Relaxed structures from a DFT study of the gas-phase silylation SiH2Cl2 + Si2H6 → SiH3SiHCl2 + SiH4

They can include metastable forms and fragments. Learned potentials proposed many of the starting structures.

A free molecule (2 Cl, 4 H and 2 Si atoms, singlet), relaxed in ωB97X-D3(BJ):
8
pbc="F F F"
Si 0.646 0.243 1.013
H 1.947 -0.475 1.011
H 0.878 1.702 1.17
H -0.209 -0.258 2.118
Si -0.459 -0.153 -0.99
H 0.252 0.285 -2.21
Cl -0.795 -2.167 -1.165
Cl -2.261 0.823 -0.947
